Relaxed structures: Fm-3m MgS(100) on F-43m CuCl(100)

2 cells of MgS(100) on 2 of CuCl(100), with [010] along [001]; the film is strained by +2.9% and +2.9% in the plane and −1.4% along its normal. The learned potential PET-MAD placed the film on the substrate, for up to three pairs of terminations. DFT then relaxed up to 6 Å on each side of the interface, with the rest of the substrate held and the rest of the film rigid, and the same atoms of each slab alone.

The interface (18 Cl, 18 Cu, 14 Mg and 14 S atoms), relaxed in r2SCAN+rVV10:
64
Lattice="3.7683 3.7683 0 -3.7683 3.7683 0 0 0 53.76" pbc="T T F"
Cl 0.422 5.657 7.134
Cu -1.694 5.67 7.346
Cl -0.04 1.899 7.38
Cu 3.594 3.607 8.542
Cu -0.208 3.972 8.556
Cl -1.949 3.753 10.006
Cl 1.825 3.786 9.988
Cu -1.869 1.872 11.324
Cu 1.898 1.898 11.283
Cl 0 1.884 12.641
Cl 0 5.652 12.641
Cu 0 0 13.974
Cu 0 3.768 13.974
Cl -1.884 3.768 15.306
Cl 1.884 3.768 15.306
Cu -1.884 1.884 16.638
Cu 1.884 1.884 16.638
Cl 0 1.884 17.97
Cl 0 5.652 17.97
Cu 0 0 19.303
Cu 0 3.768 19.303
Cl -1.884 3.768 20.635
Cl 1.884 3.768 20.635
Cu -1.884 1.884 21.967
Cu 1.884 1.884 21.967
Cl 0 1.884 23.3
Cl 0 5.652 23.3
Cu 0.414 3.769 24.571
Cu 3.335 3.769 24.557
Cl -1.887 3.767 25.662
Cl 1.884 3.767 26.241
Cu -1.68 2.31 27.356
Cu -1.679 5.221 27.356
Cl 0.138 1.741 28.597
Cl 0.137 5.792 28.597
Cu -0.685 3.765 29.275
S -1.776 3.765 31.215
S 1.974 3.766 31.233
Mg 0.122 1.802 31.282
Mg 0.122 5.728 31.282
S 0.139 1.866 33.805
Mg -1.711 3.765 33.813
Mg 2.002 3.764 33.756
S 0.139 5.663 33.805
Mg 0.138 1.879 36.356
S -1.746 3.764 36.356
S 2.022 3.764 36.356
Mg 0.138 5.648 36.356
S 0.138 1.879 38.91
Mg -1.746 3.764 38.91
Mg 2.022 3.764 38.91
S 0.138 5.648 38.91
Mg 0.138 1.879 41.464
S -1.746 3.764 41.464
S 2.022 3.764 41.464
Mg 0.138 5.648 41.464
S 0.137 1.876 43.991
S 0.137 5.644 43.991
Mg -1.743 3.765 44.061
Mg 2.025 3.764 44.061
Mg 0.136 1.881 46.465
Mg 0.136 5.649 46.465
S -1.747 3.76 46.64
S 2.021 3.76 46.64

The strained slab of Fm-3m MgS(100) alone (14 Mg and 14 S atoms), relaxed in r2SCAN+rVV10:
28
Lattice="3.7683 3.7683 0 -3.7683 3.7683 0 0 0 28.8" pbc="T T F"
S -1.748 3.759 6.67
S 2.021 3.759 6.67
Mg 0.135 1.879 6.846
Mg 0.135 5.647 6.846
Mg -1.747 3.762 9.249
Mg 2.021 3.762 9.249
S 0.137 1.876 9.32
S 0.137 5.644 9.32
Mg 0.138 1.879 11.846
S -1.746 3.763 11.846
S 2.022 3.763 11.846
Mg 0.138 5.647 11.846
S 0.138 1.879 14.4
Mg -1.746 3.763 14.4
Mg 2.022 3.763 14.4
S 0.138 5.647 14.4
Mg 0.138 1.879 16.954
S -1.746 3.763 16.954
S 2.022 3.763 16.954
Mg 0.138 5.647 16.954
S 0.137 1.875 19.48
S 0.137 5.644 19.48
Mg -1.744 3.764 19.551
Mg 2.025 3.764 19.551
Mg 0.136 1.88 21.954
Mg 0.136 5.649 21.954
S -1.747 3.76 22.13
S 2.021 3.76 22.13

The interface (18 Cl, 18 Cu, 14 Mg and 14 S atoms), relaxed in r2SCAN+rVV10:
64
Lattice="3.7683 3.7683 0 -3.7683 3.7683 0 0 0 53.76" pbc="T T F"
Cl -0.596 1.895 6.74
Cu -0.149 0.659 8.484
Cu -0.17 3.131 8.496
Cl 1.725 3.617 9.59
Cl -2.046 3.944 9.605
Cu -1.687 1.894 10.428
Cu 1.918 1.921 11.258
Cl -0.129 1.885 12.191
Cl 0.16 5.652 12.177
Cu 0 0 13.493
Cu 0 3.768 13.493
Cl -1.884 3.768 14.825
Cl 1.884 3.768 14.825
Cu -1.884 1.884 16.157
Cu 1.884 1.884 16.157
Cl 0 1.884 17.49
Cl 0 5.652 17.49
Cu 0 0 18.822
Cu 0 3.768 18.822
Cl -1.884 3.768 20.154
Cl 1.884 3.768 20.154
Cu -1.884 1.884 21.487
Cu 1.884 1.884 21.487
Cl 0 1.884 22.819
Cl 0 5.652 22.819
Cu 0 0 24.151
Cu 0 3.768 24.151
Cl -1.884 4.075 25.422
Cl 1.884 3.631 25.486
Cu -1.884 2.006 26.119
Cu 1.885 2.328 27.578
Cl -0.296 1.845 27.898
Cl 0.297 5.612 27.898
Cu 0.524 3.745 29.411
Cu 3.242 3.746 29.411
Cl -1.885 4.235 29.482
S 0.108 2.961 31.598
Mg 1.882 4.984 31.634
S -0.112 6.729 31.597
Mg -1.886 4.899 31.723
Mg 0.039 3.05 34.181
S -1.887 4.885 34.225
S 1.882 4.957 34.175
Mg -0.044 6.819 34.181
S -0.002 3.037 36.752
Mg -1.886 4.921 36.752
Mg 1.882 4.921 36.752
S -0.002 6.805 36.752
Mg -0.002 3.037 39.306
S -1.886 4.921 39.306
S 1.882 4.921 39.306
Mg -0.002 6.805 39.306
S -0.002 3.037 41.86
Mg -1.886 4.921 41.86
Mg 1.882 4.921 41.86
S -0.002 6.805 41.86
S -1.888 4.917 44.386
S 1.881 4.917 44.386
Mg 0 3.038 44.457
Mg 0 6.806 44.457
Mg -1.888 4.922 46.86
Mg 1.88 4.922 46.86
S -0.003 3.033 47.035
S -0.003 6.801 47.035
